Relaxed structures from a DFT study of the reaction Si-O + HF → Si-F + H-O of one molecule with one Si-O bond in amorphous Si4O5N2

They can include metastable forms, forms that only their symmetry keeps from distorting, and reference structures, such as a clean host or a free molecule. Many lattices were held, and may come from another functional. Learned potentials proposed many of the starting structures, and made any amorphous part.

A cell of the film after the reaction (1 F, 1 H, 20 N, 50 O and 40 Si atoms), relaxed in r2SCAN+rVV10:
112
Lattice="11.6007 0.2662 -0.1371 0.2662 11.3805 0.1104 -0.1371 0.1104 11.2703" pbc="T T T"
O 8.303 2.967 0.32
Si 4.752 7.818 0.409
N 5.76 4 0.503
Si 4.126 3.372 0.624
O 10.614 6.469 0.574
O 5.885 6.681 0.568
O 3.061 4.588 0.708
Si 2.264 5.989 0.905
O 3.339 7.198 0.871
Si 4.393 10.657 1.044
O 10.071 9.203 1.059
O 4.906 9.139 1.34
Si 7.161 3.446 1.374
O 5.249 0.265 1.504
N 0.161 0.612 1.588
O 2.983 11.034 1.735
N 8.987 11.591 1.773
O 4.069 2.561 2.02
Si 11.11 6.061 2.044
Si 10.236 0.903 2.208
O 10.781 4.472 2.241
O 8.073 4.438 2.339
N 1.251 5.981 2.345
Si 9.387 10.02 2.285
Si 5.174 1.5 2.547
N 6.705 2.211 2.45
Si 1.518 0.07 2.593
H 5.912 9.275 2.738
Si 7.975 1.207 2.999
N 9.49 2.177 3.013
Si 9.464 3.886 3.01
O 10.142 6.889 3.047
O 10.673 10.741 3.235
N 8.618 9.113 3.496
O 1.863 1.259 3.618
O 5.974 9.79 3.552
O 1.48 10.105 3.608
O 2.162 3.856 3.784
Si 1.785 5.42 3.911
O 4.667 0.993 3.974
Si 9.639 7.92 4.188
N 7.619 0.311 4.301
Si 7.359 10.152 4.327
F 6.331 7.389 4.401
Si 11.744 10.116 4.358
O 9.666 4.433 4.53
O 3.077 6.205 4.519
Si 1.908 2.508 4.654
N 11.197 8.566 4.809
N 0.48 5.588 5.076
Si 11.092 4.468 5.304
N 0.407 2.724 5.43
O 8.876 7.208 5.422
Si 4.233 0.919 5.5
O 11.665 11.202 5.535
Si 5.959 8.186 5.738
N 3.169 2.259 5.834
O 4.358 8.168 5.805
N 6.797 9.662 5.914
Si 3.34 6.935 5.961
Si 0.375 7.088 5.968
O 3.519 11.04 5.994
O 1.888 7.56 6.356
O 5.522 0.764 6.478
O 6.609 7.232 6.896
Si 8.227 7.193 6.933
N 10.808 4.303 6.994
Si 0.116 2.598 7.144
O 3.974 5.919 7.061
Si 6.748 10.913 7.1
Si 11.679 11.251 7.148
N 11.083 7.167 7.286
O 11.104 1.415 7.472
Si 2.979 2.503 7.529
Si 3.094 10.923 7.56
O 8.229 11.422 7.625
O 10.776 10.065 7.742
N 8.713 5.817 7.781
O 8.807 8.472 7.755
O 1.55 10.565 7.754
O 1.475 2.963 7.939
O 6.314 4.591 7.863
Si 10.411 5.65 7.897
O 3.987 3.575 8.137
Si 4.754 4.979 8.133
Si 10.39 8.543 8.131
O 3.92 9.715 8.207
N 3.159 1.003 8.333
Si 7.71 4.802 8.681
N 6.343 10.515 8.81
O 8.572 3.463 9.03
Si 7.896 11.147 9.222
O 10.852 5.561 9.45
Si 4.878 9.959 9.488
O 4.708 5.6 9.651
N 10.72 8.305 9.813
O 7.744 1.16 9.91
Si 2.955 1.052 10.046
O 7.305 5.501 10.111
O 8.833 10.131 10.056
O 4.872 8.494 10.188
Si 8.722 2.394 10.251
Si 11.223 6.787 10.439
O 1.357 1.019 10.464
O 10.289 1.949 10.508
N 4.076 11.007 10.64
O 3.563 2.418 10.721
Si 10.212 9.66 10.747
O 11.338 10.828 10.653
Si 5.855 5.526 10.824
O 1.203 6.394 10.884
Si -0.086 0.69 11.107

A cell of the film with the gas or its products, at a minimum along the reaction's path (1 F, 1 H, 20 N, 50 O and 40 Si atoms), relaxed in r2SCAN+rVV10:
112
Lattice="11.6314 -0.2561 0.1706 -0.2457 10.8403 -0.216 0.1691 -0.2202 11.2723" pbc="T T T"
Si 8.234 3.229 0.092
O 3.531 6.31 0.104
O 6.785 9.861 0.183
N 11.222 9.096 0.45
N 8.339 8.067 0.631
O 5.264 0.995 0.835
O 7.883 4.645 0.84
O 2.02 8.181 0.835
O 10.853 0.789 1.03
O 5.38 4.904 1.004
N 2.63 1.858 1.244
O 8.863 2.207 1.174
Si 9.842 8.478 1.311
Si 3.01 7.06 1.451
Si 0.624 8.689 1.489
Si 7.594 9.435 1.562
O 0.129 3.075 1.827
Si 4.1 1.329 1.918
Si 6.727 4.957 1.903
Si 10.307 1.984 1.995
N 10.868 7.429 2.212
Si 1.561 2.565 2.425
O 4.277 7.529 2.382
N 9.077 9.685 2.353
O 2.062 6.274 2.495
O 6.69 6.42 2.6
O 6.445 9.668 2.664
O 4.525 2.585 2.835
F 9.685 3.813 2.814
N 1.087 9.537 2.863
O 3.783 0.084 2.954
O 6.77 3.868 3.087
H 10.499 4.28 3.177
O 2.041 3.864 3.309
Si 5.357 6.886 3.415
N 10.193 1.335 3.583
N 1.43 1.352 3.625
Si 1.479 5.315 3.642
Si 2.363 -0.098 3.729
O 6.614 1.342 3.656
Si 5.836 2.739 3.744
O 11.448 5.182 3.672
Si 10.674 6.665 3.711
Si 9.621 -0.25 3.988
Si 6.731 -0.177 4.151
O 4.685 5.596 4.189
O 9.146 6.383 4.199
Si 0.358 9.4 4.436
Si 11.562 1.092 4.629
O 5.924 7.846 4.579
N -0.08 7.795 4.731
N 10.753 10.296 4.781
N 7.969 10.542 4.778
O 5.245 10.289 4.889
O 1.704 5.833 5.185
N 1.834 10.078 5.152
N 5.406 3.182 5.345
Si 5.387 4.923 5.508
O 6.883 5.537 5.518
Si 8.458 5.807 5.57
O 0.129 2.311 5.741
Si 5.306 8.86 5.655
O 9.134 4.373 5.87
Si 0.776 6.948 5.953
O 3.819 8.407 5.969
O 9.088 1.87 6.378
Si 8.199 0.542 6.499
Si 2.533 9.244 6.487
O 6.728 1.179 6.701
Si 5.404 2.101 6.7
O 8.769 6.819 6.8
O 4.626 5.373 6.865
O 1.525 8.036 6.869
O 6.157 8.983 7.003
O 4.238 1.011 7.051
Si 9.065 3.323 7.085
O 11.293 6.09 7.113
Si 11.546 1.989 7.517
N 8.318 10.461 7.698
O 11.146 0.423 7.841
Si 10.041 6.894 7.811
O 2.947 9.923 7.925
N 10.481 3.264 7.986
O 10.306 8.496 8.031
O 1.304 2.659 8.08
N 5.312 3.076 8.064
O 7.861 3.73 8.124
Si 4.492 4.57 8.276
Si 6.867 9.694 8.279
Si 9.929 10.102 8.263
Si 4.253 0.257 8.531
O 2.937 4.645 8.677
Si 6.57 3.519 9.121
O 9.818 5.856 9.078
N 5.89 -0.115 9.197
Si 1.654 3.806 9.186
O 7.419 8.455 9.2
Si 10.479 4.352 9.319
O 0.415 4.79 9.533
N 5.592 4.936 9.561
O 10.134 10.31 9.854
N 3.964 1.188 9.959
N 6.951 2.412 10.427
O 9.609 3.54 10.419
O 1.364 0.39 10.47
Si 5.678 1.068 10.51
O 1.984 3.014 10.534
Si 2.51 1.513 10.832
Si 7.267 8.148 10.77
Si 5.245 5.701 11.035
O 6.091 7.086 11.051
Si 11.557 -0.428 11.196

A cell of the film after the reaction (1 F, 1 H, 20 N, 50 O and 40 Si atoms), relaxed in r2SCAN+rVV10:
112
Lattice="11.6314 -0.2561 0.1706 -0.2457 10.8403 -0.216 0.1691 -0.2202 11.2723" pbc="T T T"
Si 8.125 3.126 0.08
O 3.526 6.382 0.081
O 6.739 9.837 0.172
N 11.211 9.26 0.54
N 8.357 8.108 0.639
O 5.26 0.944 0.832
O 7.781 4.574 0.778
O 2.009 8.223 0.85
O 10.879 1.099 0.967
O 5.305 4.91 1.033
O 8.59 1.987 1.139
N 2.659 1.873 1.273
Si 9.841 8.543 1.341
Si 3.04 7.123 1.446
Si 0.623 8.753 1.51
Si 7.575 9.472 1.548
Si 4.124 1.293 1.926
O 0.276 3.193 1.928
Si 6.688 4.937 1.887
Si 10.081 2.102 1.995
N 10.877 7.469 2.208
F 9.776 3.697 2.261
H 0.033 4.093 2.253
N 9.053 9.762 2.34
O 4.329 7.585 2.353
Si 1.721 2.61 2.53
O 2.173 6.304 2.527
O 6.7 6.404 2.584
O 6.434 9.676 2.665
O 4.542 2.561 2.834
N 1.101 9.554 2.899
O 3.782 0.079 2.985
O 6.771 3.863 3.085
O 2.169 3.917 3.407
O -0.047 5.45 3.446
Si 5.374 6.897 3.397
N 10.174 1.395 3.573
O 6.62 1.337 3.678
N 1.454 1.381 3.666
Si 1.585 5.386 3.704
Si 10.722 6.606 3.677
Si 2.366 -0.09 3.777
Si 5.846 2.734 3.751
Si 9.602 -0.2 3.987
Si 6.725 -0.187 4.165
O 4.692 5.61 4.174
O 9.196 6.305 4.177
Si 0.337 9.406 4.451
Si 11.55 1.132 4.622
O 5.916 7.846 4.581
N -0.097 7.793 4.736
N 10.747 10.331 4.746
N 7.963 10.54 4.792
O 5.237 10.281 4.9
N 1.807 10.097 5.188
N 5.399 3.185 5.342
O 1.75 5.894 5.25
Si 5.396 4.932 5.497
O 6.899 5.53 5.492
Si 8.483 5.777 5.553
Si 5.284 8.849 5.661
O 0.112 2.304 5.77
O 9.128 4.338 5.89
Si 0.753 6.975 5.986
O 3.791 8.416 5.981
O 9.072 1.847 6.398
Si 8.176 0.526 6.524
Si 2.508 9.255 6.512
O 6.707 1.178 6.717
Si 5.376 2.094 6.694
O 8.783 6.796 6.785
O 4.631 5.39 6.851
O 1.479 8.074 6.906
O 4.219 0.992 7.049
O 6.143 8.957 7.004
Si 9.036 3.298 7.108
O 11.292 6.093 7.157
Si 11.515 1.956 7.546
N 8.29 10.444 7.725
Si 10.014 6.86 7.849
O 11.121 0.382 7.853
N 5.25 3.08 8.043
N 10.442 3.222 8.023
O 2.917 9.924 7.951
O 1.263 2.625 8.136
O 7.816 3.706 8.132
O 10.249 8.466 8.127
Si 4.441 4.58 8.255
Si 6.839 9.665 8.288
Si 9.896 10.087 8.317
Si 4.229 0.25 8.537
O 2.873 4.665 8.62
Si 6.504 3.503 9.107
O 9.768 5.793 9.096
N 5.854 -0.151 9.198
Si 1.626 3.808 9.201
O 7.4 8.427 9.204
Si 10.421 4.284 9.373
O 0.357 4.742 9.588
N 5.531 4.919 9.561
O 10.104 10.367 9.903
N 3.949 1.181 9.967
N 6.867 2.376 10.39
O 1.345 0.464 10.493
Si 5.65 1.033 10.504
O 9.564 3.431 10.463
O 2.05 3.073 10.558
Si 7.272 8.127 10.779
Si 2.519 1.552 10.854
Si 5.221 5.692 11.037
O 6.138 7.028 11.064
Si 11.523 -0.282 11.244

A cell of the film with the gas or its products, at a minimum along the reaction's path (1 F, 1 H, 20 N, 50 O and 40 Si atoms), relaxed in r2SCAN+rVV10:
112
Lattice="11.6314 -0.2561 0.1706 -0.2457 10.8403 -0.216 0.1691 -0.2202 11.2723" pbc="T T T"
Si 8.238 3.349 0.148
O 3.518 6.32 0.138
O 6.719 9.738 0.383
N 11.236 9.102 0.508
N 8.358 8.006 0.699
O 5.275 1.037 0.841
O 10.691 0.759 0.91
O 7.887 4.777 0.886
O 2.036 8.203 0.864
O 5.365 4.905 1.034
N 2.634 1.901 1.271
O 8.937 2.505 1.359
Si 9.872 8.453 1.355
Si 3 7.066 1.489
Si 0.639 8.677 1.533
Si 7.585 9.259 1.735
O 0.103 3.036 1.828
Si 4.105 1.355 1.933
Si 6.704 4.996 1.944
Si 10.34 1.907 1.967
N 10.897 7.4 2.231
O 4.254 7.551 2.433
N 9.077 9.626 2.431
Si 1.556 2.589 2.452
O 2.05 6.274 2.513
O 6.646 6.453 2.659
O 4.534 2.61 2.849
O 6.438 9.549 2.815
N 1.087 9.544 2.896
O 3.78 0.109 2.971
O 6.788 3.861 3.093
O 2.03 3.879 3.328
Si 5.307 6.896 3.483
N 10.187 1.338 3.573
N 1.424 1.36 3.638
O 6.577 1.3 3.656
O 11.445 5.156 3.707
Si 1.441 5.325 3.667
Si 10.683 6.599 3.717
Si 2.361 -0.088 3.757
Si 5.847 2.731 3.757
Si 9.615 -0.249 4.03
Si 6.71 -0.197 4.223
O 4.652 5.568 4.194
O 9.126 6.363 4.171
Si 0.347 9.401 4.463
Si 11.56 1.113 4.643
O 5.855 7.81 4.692
N 10.755 10.321 4.805
N 7.965 10.562 4.815
N 11.521 7.544 4.914
O 5.238 10.278 4.978
O 1.728 5.868 5.2
N 1.826 10.09 5.182
N 5.414 3.171 5.359
Si 5.368 4.91 5.514
O 6.865 5.515 5.502
Si 8.441 5.789 5.539
O 0.113 2.351 5.739
O 9.114 4.357 5.85
Si 5.284 8.856 5.764
Si 0.769 6.962 5.956
O 3.795 8.429 6.09
O 9.081 1.885 6.402
Si 8.197 0.558 6.535
Si 2.496 9.276 6.548
O 6.725 1.191 6.737
Si 5.405 2.118 6.733
O 8.741 6.794 6.775
O 4.599 5.378 6.859
O 1.475 8.066 6.9
O 4.229 1.043 7.087
Si 9.05 3.345 7.094
O 11.285 6.066 7.096
O 6.146 8.988 7.106
Si 11.53 2.02 7.516
N 8.326 10.465 7.709
O 11.137 0.451 7.821
Si 10.031 6.89 7.758
O 10.3 8.492 7.901
N 10.463 3.289 8
O 2.901 9.985 7.98
O 1.285 2.684 8.089
N 5.315 3.115 8.084
O 7.853 3.779 8.131
Si 9.951 10.086 8.209
Si 4.466 4.597 8.281
Si 6.873 9.755 8.349
Si 4.234 0.304 8.573
O 2.918 4.659 8.697
Si 6.562 3.605 9.137
O 9.804 5.897 9.062
N 5.882 -0.041 9.236
Si 1.628 3.829 9.2
Si 10.465 4.395 9.317
O 7.431 8.541 9.314
O 0.398 4.829 9.534
N 5.56 5.007 9.553
O 10.266 10.158 9.778
N 3.956 1.268 9.982
O 9.586 3.611 10.431
O 1.384 0.402 10.538
Si 5.683 1.187 10.522
N 6.9 2.584 10.498
O 1.93 3.038 10.556
F 8.219 0.418 10.692
Si 7.281 8.088 10.842
Si 2.506 1.558 10.864
Si 11.332 10.37 10.962
Si 5.218 5.693 11.061
O 6.099 7.055 11.108
H 7.804 -0.286 11.259

A cell of the film with the gas or its products, at a minimum along the reaction's path (1 F, 1 H, 20 N, 50 O and 40 Si atoms), relaxed in r2SCAN+rVV10:
112
Lattice="11.6314 -0.2561 0.1706 -0.2457 10.8403 -0.216 0.1691 -0.2202 11.2723" pbc="T T T"
O 3.5 6.343 0.124
Si 8.221 3.283 0.165
O 6.714 9.818 0.272
N 11.213 9.098 0.511
N 8.331 8.069 0.67
O 10.687 0.789 0.904
O 5.247 0.997 0.875
O 7.851 4.737 0.857
O 2.004 8.201 0.876
O 5.333 4.934 1.043
N 2.617 1.865 1.286
O 8.928 2.524 1.437
Si 9.824 8.47 1.366
Si 2.99 7.072 1.486
Si 0.607 8.672 1.549
Si 7.561 9.407 1.624
O 0.105 3.036 1.842
Si 6.69 4.999 1.927
Si 4.088 1.33 1.961
Si 10.336 1.92 1.999
N 10.85 7.42 2.253
O 4.251 7.555 2.421
N 9.056 9.691 2.393
Si 1.552 2.577 2.467
O 2.05 6.272 2.514
O 6.657 6.455 2.64
O 6.427 9.649 2.738
O 4.511 2.592 2.872
N 1.061 9.538 2.91
O 3.762 0.087 2.998
O 6.755 3.887 3.098
O 2.028 3.873 3.331
Si 5.323 6.909 3.459
N 10.192 1.345 3.599
N 1.415 1.353 3.658
O 6.599 1.351 3.68
O 11.438 5.159 3.696
Si 1.435 5.321 3.661
Si 10.663 6.594 3.733
Si 2.342 -0.1 3.776
Si 5.828 2.755 3.769
Si 9.6 -0.242 4.026
Si 6.707 -0.164 4.195
O 4.663 5.602 4.21
O 9.118 6.342 4.208
Si 0.327 9.388 4.478
O 5.888 7.854 4.638
Si 11.555 1.1 4.666
N 10.732 10.308 4.815
N 7.952 10.562 4.809
N 11.508 7.53 4.936
O 5.232 10.308 4.947
O 1.717 5.849 5.2
N 1.802 10.081 5.198
N 5.403 3.191 5.375
Si 5.361 4.933 5.532
O 6.856 5.547 5.55
Si 8.436 5.788 5.584
Si 5.284 8.876 5.713
O 0.114 2.324 5.771
O 9.086 4.348 5.91
Si 0.77 6.943 5.967
O 3.797 8.426 6.023
O 9.091 1.864 6.429
Si 8.188 0.548 6.532
Si 2.506 9.254 6.536
O 6.727 1.2 6.748
Si 5.399 2.122 6.741
O 8.767 6.802 6.809
O 4.584 5.385 6.878
O 1.497 8.04 6.903
O 4.237 1.028 7.092
Si 9.035 3.318 7.14
O 11.301 6.051 7.13
O 6.131 9.003 7.065
Si 11.529 1.998 7.544
N 8.329 10.432 7.7
Si 10.047 6.857 7.805
O 11.156 0.414 7.853
N 10.458 3.257 8.033
O 10.335 8.465 7.995
O 2.932 9.948 7.969
O 1.283 2.657 8.12
N 5.293 3.106 8.097
O 7.841 3.724 8.19
Si 9.95 10.054 8.194
Si 4.458 4.594 8.295
Si 6.862 9.72 8.33
Si 4.252 0.277 8.573
O 2.904 4.653 8.703
O 9.807 5.855 9.094
N 5.897 -0.068 9.241
Si 6.528 3.569 9.179
Si 1.631 3.81 9.221
O 7.424 8.492 9.26
Si 10.46 4.351 9.361
O 0.393 4.792 9.574
N 5.548 4.99 9.572
O 10.183 10.223 9.82
N 3.957 1.213 9.997
H 9.377 0.25 10.476
O 1.372 0.387 10.526
N 6.843 2.541 10.543
O 9.587 3.557 10.466
F 8.582 0.817 10.586
Si 5.674 1.125 10.559
O 1.958 3.017 10.57
Si 7.244 8.146 10.821
Si 2.515 1.531 10.874
Si 11.343 10.369 10.998
Si 5.206 5.718 11.062
O 6.077 7.083 11.088

A cell of the film with the gas or its products, at a minimum along the reaction's path (1 F, 1 H, 20 N, 50 O and 40 Si atoms), relaxed in r2SCAN+rVV10:
112
Lattice="11.6314 -0.2561 0.1706 -0.2457 10.8403 -0.216 0.1691 -0.2202 11.2723" pbc="T T T"
O 3.631 6.417 0.104
Si 8.283 3.353 0.161
O 6.176 9.357 0.345
H 5.408 9.947 0.302
N 8.363 8.449 0.514
N 11.243 9.151 0.488
O 5.228 0.87 0.783
O 7.83 4.77 0.829
O 2.029 8.2 0.83
F 7.993 0.344 0.931
O 10.767 0.833 0.948
O 5.304 4.791 1.08
N 2.668 1.898 1.264
O 9.042 2.633 1.4
Si 9.842 8.567 1.358
Si 3.038 7.106 1.46
Si 0.622 8.684 1.492
Si 7.645 9.766 1.482
Si 4.117 1.304 1.92
O 0.162 3.082 1.872
Si 6.682 5 1.923
Si 10.396 1.957 2.018
N 10.855 7.422 2.175
O 4.274 7.621 2.407
Si 1.607 2.598 2.466
O 2.117 6.258 2.463
N 9.108 9.668 2.462
O 6.645 6.476 2.573
O 6.508 9.858 2.643
O 4.651 2.533 2.8
O 3.785 0.061 2.938
N 1.085 9.533 2.869
O 6.818 3.939 3.125
O 2.104 3.887 3.333
Si 5.353 6.96 3.431
N 1.468 1.362 3.641
N 10.229 1.368 3.613
O 11.485 5.182 3.635
Si 1.479 5.335 3.623
Si 2.367 -0.109 3.733
Si 10.687 6.609 3.667
O 6.774 1.445 3.766
Si 5.908 2.778 3.762
Si 9.658 -0.245 4.044
Si 6.806 -0.101 4.19
O 4.686 5.666 4.207
O 9.146 6.339 4.153
Si 0.358 9.396 4.443
O 5.952 7.924 4.57
Si 11.605 1.119 4.661
N -0.106 7.795 4.714
N 10.798 10.333 4.823
N 8.015 10.546 4.845
O 5.278 10.362 4.879
O 1.739 5.867 5.163
N 1.845 10.078 5.15
N 5.4 3.215 5.339
Si 5.383 4.959 5.512
O 6.876 5.578 5.52
Si 8.461 5.81 5.535
Si 5.325 8.934 5.647
O 0.172 2.347 5.763
O 9.098 4.362 5.861
Si 0.785 6.96 5.922
O 3.848 8.461 5.974
O 9.118 1.873 6.426
Si 8.22 0.553 6.547
Si 2.54 9.262 6.491
O 6.749 1.202 6.718
Si 5.415 2.104 6.675
O 8.791 6.828 6.756
O 4.629 5.369 6.885
O 1.536 8.045 6.852
O 4.245 1.013 7.031
O 6.158 9.046 7.008
Si 9.064 3.342 7.096
O 11.316 6.096 7.101
Si 11.537 2.011 7.53
O 11.128 0.445 7.827
Si 10.058 6.911 7.768
N 8.312 10.476 7.756
O 2.937 9.955 7.938
N 5.325 3.05 8.05
N 10.487 3.305 7.989
O 10.309 8.512 7.987
O 1.276 2.641 8.148
O 7.862 3.74 8.141
Si 4.465 4.523 8.266
Si 6.847 9.726 8.307
Si 9.94 10.109 8.255
Si 4.237 0.3 8.53
O 2.91 4.627 8.647
Si 6.571 3.506 9.124
O 9.818 5.901 9.054
N 5.876 -0.069 9.219
Si 1.632 3.821 9.211
Si 10.481 4.404 9.307
O 7.296 8.479 9.259
O 0.41 4.829 9.544
N 5.516 4.841 9.58
O 10.19 10.293 9.83
N 3.957 1.266 9.948
O 9.591 3.616 10.408
O 1.383 0.439 10.506
Si 5.674 1.149 10.49
N 6.97 2.446 10.481
O 1.981 3.074 10.582
Si 7.215 7.995 10.789
Si 2.518 1.572 10.855
Si 5.255 5.559 11.07
O 6.428 6.66 11.059
Si 11.575 -0.414 11.188

A cell of the film after the reaction (1 F, 1 H, 20 N, 50 O and 40 Si atoms), relaxed in r2SCAN+rVV10:
112
Lattice="11.6314 -0.2561 0.1706 -0.2457 10.8403 -0.216 0.1691 -0.2202 11.2723" pbc="T T T"
O 3.605 6.388 0.111
Si 8.271 3.346 0.153
O 6.053 9.389 0.273
N 8.336 8.47 0.519
N 11.233 9.155 0.479
O 5.257 1.002 0.838
O 7.821 4.763 0.83
O 2.011 8.185 0.832
F 7.967 0.331 0.85
H 5.325 9.128 0.859
O 10.769 0.835 0.96
O 5.291 4.777 1.09
N 2.653 1.921 1.271
O 9.024 2.619 1.395
Si 9.832 8.583 1.353
Si 3.021 7.092 1.46
Si 0.61 8.694 1.491
Si 7.66 9.801 1.47
Si 4.11 1.35 1.934
O 0.148 3.102 1.869
Si 6.675 4.985 1.925
Si 10.388 1.969 2.018
N 10.835 7.441 2.181
O 4.294 7.628 2.367
N 9.109 9.71 2.444
Si 1.591 2.613 2.466
O 2.127 6.274 2.503
O 6.641 6.462 2.578
O 6.499 9.854 2.609
O 3.777 0.078 2.929
O 4.577 2.569 2.872
N 1.079 9.543 2.865
O 6.804 3.927 3.128
O 2.077 3.897 3.347
Si 5.349 6.953 3.429
N 1.454 1.372 3.637
N 10.22 1.392 3.618
O 11.473 5.201 3.637
Si 1.463 5.344 3.644
Si 2.362 -0.094 3.727
O 6.727 1.436 3.737
Si 10.674 6.627 3.675
Si 5.879 2.783 3.776
Si 9.652 -0.22 4.041
Si 6.786 -0.105 4.17
O 4.672 5.673 4.214
O 9.136 6.358 4.164
Si 0.353 9.41 4.442
O 5.942 7.93 4.56
Si 11.597 1.133 4.661
N 10.789 10.346 4.817
N 7.998 10.558 4.827
N 11.519 7.555 4.888
O 5.268 10.352 4.867
N 1.841 10.09 5.147
O 1.721 5.874 5.183
N 5.406 3.226 5.359
Si 5.379 4.968 5.521
O 6.868 5.594 5.515
Si 8.454 5.819 5.544
Si 5.318 8.931 5.65
O 0.163 2.358 5.765
O 9.09 4.369 5.862
Si 0.772 6.977 5.932
O 3.838 8.463 5.97
O 9.105 1.876 6.425
Si 8.206 0.554 6.54
Si 2.536 9.275 6.492
O 6.736 1.2 6.707
Si 5.406 2.108 6.687
O 8.778 6.833 6.771
O 4.632 5.38 6.895
O 1.524 8.064 6.855
O 4.236 1.019 7.038
O 6.153 9.041 7.011
Si 9.055 3.345 7.095
O 11.303 6.11 7.108
Si 11.53 2.017 7.532
N 8.303 10.473 7.747
O 11.121 0.451 7.825
Si 10.046 6.918 7.781
O 2.939 9.959 7.938
N 10.477 3.309 7.99
O 10.299 8.519 8
O 1.271 2.648 8.143
N 5.317 3.052 8.062
O 7.852 3.747 8.136
Si 4.465 4.528 8.274
Si 6.837 9.728 8.315
Si 9.93 10.117 8.257
Si 4.24 0.303 8.541
O 2.909 4.635 8.648
Si 6.569 3.5 9.13
O 9.812 5.905 9.065
N 5.88 -0.054 9.212
Si 1.631 3.826 9.207
Si 10.476 4.406 9.311
O 7.292 8.495 9.285
O 0.407 4.833 9.541
N 5.521 4.846 9.586
O 10.18 10.312 9.832
N 3.96 1.25 9.97
O 9.593 3.62 10.417
O 1.378 0.448 10.509
Si 5.679 1.125 10.523
N 6.982 2.442 10.474
O 1.984 3.078 10.575
Si 7.173 8.003 10.812
Si 2.519 1.576 10.861
Si 5.238 5.542 11.08
O 6.392 6.666 11.103
Si 11.571 -0.402 11.187

A cell of the film with the gas or its products, at a minimum along the reaction's path (1 F, 1 H, 20 N, 50 O and 40 Si atoms), relaxed in r2SCAN+rVV10:
112
Lattice="11.5754 -0.0399 0.2041 -0.0436 11.2367 -0.0769 0.205 -0.0752 11.602" pbc="T T T"
N 2.435 0.191 0.06
N 1.15 5.168 0.297
Si 11.486 6.311 0.281
O 3.19 8.792 0.294
O 4.825 6.043 0.365
O 0.665 7.78 0.406
O 8.938 1.276 0.544
O 8.958 8.025 0.459
Si 10.399 0.571 0.711
O 6.3 1.008 1.014
Si 1.979 8.326 1.248
O 6.081 8.792 1.391
N 10.298 5.994 1.553
Si 2.429 0.12 1.791
Si 1.834 5.422 1.922
Si 4.167 6.035 1.858
Si 9.47 7.505 1.909
O 11.123 3.167 2.036
N 2.669 6.926 1.977
N 1.497 9.833 2.024
O 3.967 11.104 2.052
N 3.273 4.501 2.19
N 10.989 0.399 2.327
Si 5.316 0.838 2.303
O 10.5 8.71 2.43
N 1.923 1.677 2.466
Si 10.715 4.67 2.623
Si 0.195 1.917 2.69
O 4.671 2.263 2.734
Si 6.431 7.876 2.686
O 5.361 6.642 2.776
Si 11.452 10.009 2.752
N 8.103 7.35 2.919
Si 3.199 2.921 2.977
N 0.621 5.326 3.124
O 6.198 0.14 3.445
O 9.655 4.323 3.828
N 6.507 8.764 4.179
O 11.553 10.119 4.369
N 11.433 2.368 4.533
Si 8.05 8.04 4.507
N 2.752 3.113 4.627
Si 6.236 10.375 4.631
O 9.099 9.242 4.65
O 8.678 1.994 4.811
Si 0.553 5.857 4.752
Si 9.867 3.1 4.896
Si 1.136 3.028 5.287
F 5.946 4.265 5.286
O 10.63 6.517 5.303
Si 10.328 9.97 5.384
N 1.361 7.145 5.539
O 4.95 10.458 5.604
O 7.384 11.038 5.58
O 0.699 4.549 5.691
O 8.105 7.004 5.746
Si 8.546 0.882 6.011
O 9.987 0.148 6.067
O 4.56 1.731 6.147
H 6.281 4.6 6.104
Si 3.342 2.77 6.218
Si 11.339 7.517 6.403
O 9.826 3.593 6.454
O 10.719 8.979 6.574
N 1.718 2.325 6.745
Si 4.813 0.317 6.855
Si 1.868 7.231 7.177
O 2.577 8.666 7.236
O 3.81 3.897 7.291
Si 7.991 6.68 7.316
O 7.175 5.275 7.534
N 8.424 1.576 7.569
O 3.451 11.105 7.574
O 2.804 6.142 7.832
N 0.255 7.256 7.822
O 6.011 0.42 7.946
Si 9.564 2.844 7.889
O 7.092 7.868 7.907
O 9.362 6.572 8.166
Si 3.421 9.615 8.17
Si 1.041 2.47 8.315
O 4.945 9.102 8.343
O 10.985 2.349 8.459
O 6.326 2.966 8.465
Si 2.997 4.676 8.454
Si 7.027 1.499 8.561
Si 7.223 4.259 8.829
Si 5.879 7.956 8.944
O 8.79 3.808 8.965
N 1.549 3.943 9.068
Si 10.543 7.207 9.134
O 1.631 1.253 9.245
O 5.018 6.63 9.205
O 2.79 9.672 9.63
O 9.864 8.604 9.686
N 3.681 4.679 10.041
O 7.381 1.276 10.126
O 6.58 4.88 10.174
Si 5.086 5.533 10.416
O 10.992 6.31 10.426
O 6.521 8.135 10.416
Si 2.18 4.124 10.708
Si 1.705 1.286 10.864
Si 3.523 10.054 11.006
O 5.147 10.262 11.017
Si 9.336 9.241 11.096
N 7.875 10.171 11.276
O 2.372 2.674 11.373
O 11.717 1.317 11.501
Si 6.407 9.32 11.488
Si 7.728 0.631 11.57
O 10.505 10.237 11.611
